Relaxed surfaces of Er3Cu3Sb4 (I-43d)

Miller indices refer to the conventional cell with roughly a = 9.5 Å. A slab's termination, or an adsorbate's site, needn't be the most stable one. Unless it was free, the lattice is the bulk crystal's, which may come from another functional.

A (110) slab with C added as an adsorbate (1 C, 24 Cu, 24 Er and 32 Sb atoms), relaxed in RPBE with the first 62 atoms held:
81
Lattice="9.6419 0 0 0 13.6357 0 0 0 28.9157" pbc="T T F"
Sb 6.545 10.242 6.573
Cu 8.368 12.038 6.616
Er 8.27 4.919 6.835
Sb 1.658 3.745 6.852
Cu 2.336 1.233 7.29
Cu 7.389 7.883 7.317
Er 4.634 3.062 7.681
Er 0.007 9.789 7.672
Sb 5.567 5.963 7.908
Sb 2.996 9.082 7.905
Sb 7.801 2.246 8.004
Sb 0.773 12.809 7.981
Cu 4.718 11.08 8.321
Sb 4.124 0.038 8.867
Er 2.534 6.032 8.906
Cu 0.074 4.198 9.008
Sb 9.019 6.855 9.105
Er 7.167 12.686 9.1
Er 5.837 8.658 9.659
Er 1.186 1.72 9.805
Cu 6.001 1.694 9.851
Cu 1.291 8.561 9.91
Er 2.533 11.194 10.355
Sb 4.086 3.445 10.567
Cu 4.903 5.976 10.6
Sb 8.941 10.253 10.551
Cu 0.025 12.795 10.6
Er 7.282 4.238 10.651
Sb 5.572 11.295 11.433
Sb 8.011 1.095 11.502
Sb 0.788 4.521 11.546
Sb 3.221 7.9 11.526
Er 4.825 0.801 12.321
Cu 7.222 9.373 12.318
Cu 2.393 2.552 12.387
Er 0.041 7.681 12.419
Sb 6.516 6.836 12.504
Sb 1.679 13.622 12.527
Er 3.629 5.124 13.219
Cu 3.612 11.903 13.153
Er 8.45 11.921 13.196
Cu 8.433 5.141 13.262
Sb 6.5 3.423 13.889
Sb 1.695 10.208 13.912
Cu 7.214 0.857 14.029
Er 4.862 9.364 13.997
Er 0.004 2.607 14.095
Cu 2.401 7.671 14.097
Sb 3.19 2.313 14.914
Sb 8.042 9.144 14.89
Sb 5.609 12.524 14.87
Sb 0.751 5.749 14.982
Cu 4.846 4.25 15.816
Cu 0.082 11.069 15.816
Er 2.461 12.807 15.765
Sb 8.907 13.6 15.848
Sb 4.12 6.792 15.864
Er 7.354 5.851 16.06
Cu 6.112 8.484 16.506
Cu 1.18 1.715 16.565
Er 6.007 1.689 16.611
Er 1.016 8.386 16.757
Sb 4.073 10.209 17.098
Er 2.355 4.325 17.305
Cu 4.872 12.838 17.416
Sb 8.94 3.34 17.514
Cu 9.606 5.876 17.959
Sb 2.913 1.062 18.46
Sb 5.551 4.206 18.457
Sb 7.797 7.668 18.564
Er 6.738 10.517 18.623
Sb 0.624 10.954 18.571
Er 9.425 0.242 18.724
Er 4.728 7.475 18.85
Cu 7.174 2.224 19.122
Cu 2.589 9.244 19.281
C 4.579 9.834 19.384
Sb 6.433 13.416 19.603
Sb 1.686 6.78 19.71
Er 3.574 11.91 19.685
Cu 3.537 5.024 19.814

A (110) slab with C added as an adsorbate (1 C, 24 Cu, 24 Er and 32 Sb atoms), relaxed in RPBE with the first 62 atoms held:
81
Lattice="9.6419 0 0 0 13.6357 0 0 0 28.9157" pbc="T T F"
Sb 6.545 10.242 6.573
Cu 8.368 12.038 6.616
Er 8.27 4.919 6.835
Sb 1.658 3.745 6.852
Cu 2.336 1.233 7.29
Cu 7.389 7.883 7.317
Er 4.634 3.062 7.681
Er 0.007 9.789 7.672
Sb 5.567 5.963 7.908
Sb 2.996 9.082 7.905
Sb 7.801 2.246 8.004
Sb 0.773 12.809 7.981
Cu 4.718 11.08 8.321
Sb 4.124 0.038 8.867
Er 2.534 6.032 8.906
Cu 0.074 4.198 9.008
Sb 9.019 6.855 9.105
Er 7.167 12.686 9.1
Er 5.837 8.658 9.659
Er 1.186 1.72 9.805
Cu 6.001 1.694 9.851
Cu 1.291 8.561 9.91
Er 2.533 11.194 10.355
Sb 4.086 3.445 10.567
Cu 4.903 5.976 10.6
Sb 8.941 10.253 10.551
Cu 0.025 12.795 10.6
Er 7.282 4.238 10.651
Sb 5.572 11.295 11.433
Sb 8.011 1.095 11.502
Sb 0.788 4.521 11.546
Sb 3.221 7.9 11.526
Er 4.825 0.801 12.321
Cu 7.222 9.373 12.318
Cu 2.393 2.552 12.387
Er 0.041 7.681 12.419
Sb 6.516 6.836 12.504
Sb 1.679 13.622 12.527
Er 3.629 5.124 13.219
Cu 3.612 11.903 13.153
Er 8.45 11.921 13.196
Cu 8.433 5.141 13.262
Sb 6.5 3.423 13.889
Sb 1.695 10.208 13.912
Cu 7.214 0.857 14.029
Er 4.862 9.364 13.997
Er 0.004 2.607 14.095
Cu 2.401 7.671 14.097
Sb 3.19 2.313 14.914
Sb 8.042 9.144 14.89
Sb 5.609 12.524 14.87
Sb 0.751 5.749 14.982
Cu 4.846 4.25 15.816
Cu 0.082 11.069 15.816
Er 2.461 12.807 15.765
Sb 8.907 13.6 15.848
Sb 4.12 6.792 15.864
Er 7.354 5.851 16.06
Cu 6.112 8.484 16.506
Cu 1.18 1.715 16.565
Er 6.007 1.689 16.611
Er 1.016 8.386 16.757
Sb 4.143 10.243 17.171
Er 2.344 4.352 17.325
Cu 4.838 12.873 17.431
Sb 8.94 3.347 17.512
Er 7.267 11.017 17.475
Cu 9.537 5.93 17.97
Sb 5.579 4.213 18.443
Sb 2.946 1.031 18.45
Sb 7.839 7.925 18.505
Sb 0.707 11.047 18.48
Er 9.489 0.329 18.749
Er 4.782 7.554 18.908
Cu 7.162 2.191 19.103
Cu 2.391 9.182 19.308
C 4.313 9.753 19.386
Sb 6.539 13.329 19.52
Sb 1.653 6.709 19.734
Cu 3.574 5.049 19.772
Er 3.727 11.868 19.771

A (110) slab with C added as an adsorbate (1 C, 24 Cu, 24 Er and 32 Sb atoms), relaxed in RPBE with the first 62 atoms held:
81
Lattice="9.6419 0 0 0 13.6357 0 0 0 28.9157" pbc="T T F"
Sb 6.545 10.242 6.573
Cu 8.368 12.038 6.616
Er 8.27 4.919 6.835
Sb 1.658 3.745 6.852
Cu 2.336 1.233 7.29
Cu 7.389 7.883 7.317
Er 4.634 3.062 7.681
Er 0.007 9.789 7.672
Sb 5.567 5.963 7.908
Sb 2.996 9.082 7.905
Sb 7.801 2.246 8.004
Sb 0.773 12.809 7.981
Cu 4.718 11.08 8.321
Sb 4.124 0.038 8.867
Er 2.534 6.032 8.906
Cu 0.074 4.198 9.008
Sb 9.019 6.855 9.105
Er 7.167 12.686 9.1
Er 5.837 8.658 9.659
Er 1.186 1.72 9.805
Cu 6.001 1.694 9.851
Cu 1.291 8.561 9.91
Er 2.533 11.194 10.355
Sb 4.086 3.445 10.567
Cu 4.903 5.976 10.6
Sb 8.941 10.253 10.551
Cu 0.025 12.795 10.6
Er 7.282 4.238 10.651
Sb 5.572 11.295 11.433
Sb 8.011 1.095 11.502
Sb 0.788 4.521 11.546
Sb 3.221 7.9 11.526
Er 4.825 0.801 12.321
Cu 7.222 9.373 12.318
Cu 2.393 2.552 12.387
Er 0.041 7.681 12.419
Sb 6.516 6.836 12.504
Sb 1.679 13.622 12.527
Er 3.629 5.124 13.219
Cu 3.612 11.903 13.153
Er 8.45 11.921 13.196
Cu 8.433 5.141 13.262
Sb 6.5 3.423 13.889
Sb 1.695 10.208 13.912
Cu 7.214 0.857 14.029
Er 4.862 9.364 13.997
Er 0.004 2.607 14.095
Cu 2.401 7.671 14.097
Sb 3.19 2.313 14.914
Sb 8.042 9.144 14.89
Sb 5.609 12.524 14.87
Sb 0.751 5.749 14.982
Cu 4.846 4.25 15.816
Cu 0.082 11.069 15.816
Er 2.461 12.807 15.765
Sb 8.907 13.6 15.848
Sb 4.12 6.792 15.864
Er 7.354 5.851 16.06
Cu 6.112 8.484 16.506
Cu 1.18 1.715 16.565
Er 6.007 1.689 16.611
Er 1.016 8.386 16.757
Er 2.288 4.409 17.289
Sb 4.164 10.206 17.295
Er 7.325 11.094 17.447
Cu 4.858 12.847 17.433
Sb 8.914 3.374 17.569
Cu 9.489 5.973 18.128
Sb 2.947 0.967 18.413
Sb 5.492 4.234 18.438
Sb 7.807 8.01 18.52
Sb 0.655 11.054 18.57
Er 9.353 0.393 18.815
Er 4.783 7.322 18.752
Cu 2.536 9.211 19.106
Cu 7.027 2.223 19.166
C 1.678 12.964 19.41
Sb 6.441 13.327 19.591
Cu 3.484 5.053 19.794
Sb 1.693 6.858 19.832
Er 3.61 11.931 19.834

A (110) slab with C added as an adsorbate (1 C, 24 Cu, 24 Er and 32 Sb atoms), relaxed in RPBE with the first 62 atoms held:
81
Lattice="9.6419 0 0 0 13.6357 0 0 0 28.9157" pbc="T T F"
Sb 6.545 10.242 6.573
Cu 8.368 12.038 6.616
Er 8.27 4.919 6.835
Sb 1.658 3.745 6.852
Cu 2.336 1.233 7.29
Cu 7.389 7.883 7.317
Er 4.634 3.062 7.681
Er 0.007 9.789 7.672
Sb 5.567 5.963 7.908
Sb 2.996 9.082 7.905
Sb 7.801 2.246 8.004
Sb 0.773 12.809 7.981
Cu 4.718 11.08 8.321
Sb 4.124 0.038 8.867
Er 2.534 6.032 8.906
Cu 0.074 4.198 9.008
Sb 9.019 6.855 9.105
Er 7.167 12.686 9.1
Er 5.837 8.658 9.659
Er 1.186 1.72 9.805
Cu 6.001 1.694 9.851
Cu 1.291 8.561 9.91
Er 2.533 11.194 10.355
Sb 4.086 3.445 10.567
Cu 4.903 5.976 10.6
Sb 8.941 10.253 10.551
Cu 0.025 12.795 10.6
Er 7.282 4.238 10.651
Sb 5.572 11.295 11.433
Sb 8.011 1.095 11.502
Sb 0.788 4.521 11.546
Sb 3.221 7.9 11.526
Er 4.825 0.801 12.321
Cu 7.222 9.373 12.318
Cu 2.393 2.552 12.387
Er 0.041 7.681 12.419
Sb 6.516 6.836 12.504
Sb 1.679 13.622 12.527
Er 3.629 5.124 13.219
Cu 3.612 11.903 13.153
Er 8.45 11.921 13.196
Cu 8.433 5.141 13.262
Sb 6.5 3.423 13.889
Sb 1.695 10.208 13.912
Cu 7.214 0.857 14.029
Er 4.862 9.364 13.997
Er 0.004 2.607 14.095
Cu 2.401 7.671 14.097
Sb 3.19 2.313 14.914
Sb 8.042 9.144 14.89
Sb 5.609 12.524 14.87
Sb 0.751 5.749 14.982
Cu 4.846 4.25 15.816
Cu 0.082 11.069 15.816
Er 2.461 12.807 15.765
Sb 8.907 13.6 15.848
Sb 4.12 6.792 15.864
Er 7.354 5.851 16.06
Cu 6.112 8.484 16.506
Cu 1.18 1.715 16.565
Er 6.007 1.689 16.611
Er 1.016 8.386 16.757
Er 2.307 4.393 17.297
Sb 4.186 10.222 17.353
Sb 8.938 3.376 17.529
Er 7.326 11.07 17.493
Cu 4.842 12.877 17.458
Cu 9.508 5.959 18.084
Sb 3.037 1.3 18.376
Sb 5.585 4.211 18.448
Sb 7.792 7.94 18.527
Sb 0.708 11.009 18.454
Er 4.797 7.283 18.746
Er 9.637 0.351 18.918
Cu 7.172 2.159 19.123
Cu 2.534 9.164 19.08
Sb 6.491 13.307 19.567
Cu 3.526 4.978 19.799
Sb 1.721 6.789 19.78
Er 3.412 12.231 19.81
C 2.026 0.289 19.962

A (110) slab with C added as an adsorbate (1 C, 24 Cu, 24 Er and 32 Sb atoms), relaxed in RPBE with the first 62 atoms held:
81
Lattice="9.6419 0 0 0 13.6357 0 0 0 28.9157" pbc="T T F"
Sb 6.545 10.242 6.573
Cu 8.368 12.038 6.616
Er 8.27 4.919 6.835
Sb 1.658 3.745 6.852
Cu 2.336 1.233 7.29
Cu 7.389 7.883 7.317
Er 4.634 3.062 7.681
Er 0.007 9.789 7.672
Sb 5.567 5.963 7.908
Sb 2.996 9.082 7.905
Sb 7.801 2.246 8.004
Sb 0.773 12.809 7.981
Cu 4.718 11.08 8.321
Sb 4.124 0.038 8.867
Er 2.534 6.032 8.906
Cu 0.074 4.198 9.008
Sb 9.019 6.855 9.105
Er 7.167 12.686 9.1
Er 5.837 8.658 9.659
Er 1.186 1.72 9.805
Cu 6.001 1.694 9.851
Cu 1.291 8.561 9.91
Er 2.533 11.194 10.355
Sb 4.086 3.445 10.567
Cu 4.903 5.976 10.6
Sb 8.941 10.253 10.551
Cu 0.025 12.795 10.6
Er 7.282 4.238 10.651
Sb 5.572 11.295 11.433
Sb 8.011 1.095 11.502
Sb 0.788 4.521 11.546
Sb 3.221 7.9 11.526
Er 4.825 0.801 12.321
Cu 7.222 9.373 12.318
Cu 2.393 2.552 12.387
Er 0.041 7.681 12.419
Sb 6.516 6.836 12.504
Sb 1.679 13.622 12.527
Er 3.629 5.124 13.219
Cu 3.612 11.903 13.153
Er 8.45 11.921 13.196
Cu 8.433 5.141 13.262
Sb 6.5 3.423 13.889
Sb 1.695 10.208 13.912
Cu 7.214 0.857 14.029
Er 4.862 9.364 13.997
Er 0.004 2.607 14.095
Cu 2.401 7.671 14.097
Sb 3.19 2.313 14.914
Sb 8.042 9.144 14.89
Sb 5.609 12.524 14.87
Sb 0.751 5.749 14.982
Cu 4.846 4.25 15.816
Cu 0.082 11.069 15.816
Er 2.461 12.807 15.765
Sb 8.907 13.6 15.848
Sb 4.12 6.792 15.864
Er 7.354 5.851 16.06
Cu 6.112 8.484 16.506
Cu 1.18 1.715 16.565
Er 6.007 1.689 16.611
Er 1.016 8.386 16.757
Sb 4.16 10.174 17.345
Cu 4.856 12.852 17.427
Er 2.169 4.727 17.473
Er 7.3 11.033 17.489
Sb 8.922 3.42 17.577
Sb 5.568 4.225 18.393
Sb 0.68 11.06 18.538
Sb 2.86 1.19 18.562
C 2.007 6.981 18.577
Sb 7.591 8.004 18.647
Cu 0.049 6.506 18.732
Er 9.396 0.388 18.751
Er 4.437 7.046 18.846
Cu 2.361 8.982 19.046
Cu 7.132 2.201 19.129
Er 3.406 12.074 19.594
Sb 6.436 13.326 19.553
Cu 3.318 3.653 19.688
Sb 2.056 5.809 20.566

A (110) slab (24 Cu, 24 Er and 32 Sb atoms), relaxed in RPBE with the first 62 atoms held:
80
Lattice="9.6419 0 0 0 13.6357 0 0 0 28.9157" pbc="T T F"
Sb 6.545 10.242 6.573
Cu 8.368 12.038 6.616
Er 8.27 4.919 6.835
Sb 1.658 3.745 6.852
Cu 2.336 1.233 7.29
Cu 7.389 7.883 7.317
Er 4.634 3.062 7.681
Er 0.007 9.789 7.672
Sb 5.567 5.963 7.908
Sb 2.996 9.082 7.905
Sb 7.801 2.246 8.004
Sb 0.773 12.809 7.981
Cu 4.718 11.08 8.321
Sb 4.124 0.038 8.867
Er 2.534 6.032 8.906
Cu 0.074 4.198 9.008
Sb 9.019 6.855 9.105
Er 7.167 12.686 9.1
Er 5.837 8.658 9.659
Er 1.186 1.72 9.805
Cu 6.001 1.694 9.851
Cu 1.291 8.561 9.91
Er 2.533 11.194 10.355
Sb 4.086 3.445 10.567
Cu 4.903 5.976 10.6
Sb 8.941 10.253 10.551
Cu 0.025 12.795 10.6
Er 7.282 4.238 10.651
Sb 5.572 11.295 11.433
Sb 8.011 1.095 11.502
Sb 0.788 4.521 11.546
Sb 3.221 7.9 11.526
Er 4.825 0.801 12.321
Cu 7.222 9.373 12.318
Cu 2.393 2.552 12.387
Er 0.041 7.681 12.419
Sb 6.516 6.836 12.504
Sb 1.679 13.622 12.527
Er 3.629 5.124 13.219
Cu 3.612 11.903 13.153
Er 8.45 11.921 13.196
Cu 8.433 5.141 13.262
Sb 6.5 3.423 13.889
Sb 1.695 10.208 13.912
Cu 7.214 0.857 14.029
Er 4.862 9.364 13.997
Er 0.004 2.607 14.095
Cu 2.401 7.671 14.097
Sb 3.19 2.313 14.914
Sb 8.042 9.144 14.89
Sb 5.609 12.524 14.87
Sb 0.751 5.749 14.982
Cu 4.846 4.25 15.816
Cu 0.082 11.069 15.816
Er 2.461 12.807 15.765
Sb 8.907 13.6 15.848
Sb 4.12 6.792 15.864
Er 7.354 5.851 16.06
Cu 6.112 8.484 16.506
Cu 1.18 1.715 16.565
Er 6.007 1.689 16.611
Er 1.016 8.386 16.757
Er 2.351 4.358 17.317
Sb 4.195 10.19 17.307
Cu 4.89 12.847 17.409
Er 7.351 11.024 17.496
Sb 8.944 3.373 17.56
Cu 9.538 5.97 18.101
Sb 2.977 1.165 18.417
Sb 5.596 4.234 18.429
Sb 7.817 7.968 18.506
Sb 0.744 11.081 18.505
Er 9.452 0.351 18.739
Er 4.835 7.255 18.746
Cu 7.151 2.176 19.127
Cu 2.571 9.162 19.096
Er 3.435 12.123 19.581
Sb 6.479 13.297 19.559
Cu 3.552 5.006 19.798
Sb 1.734 6.803 19.844
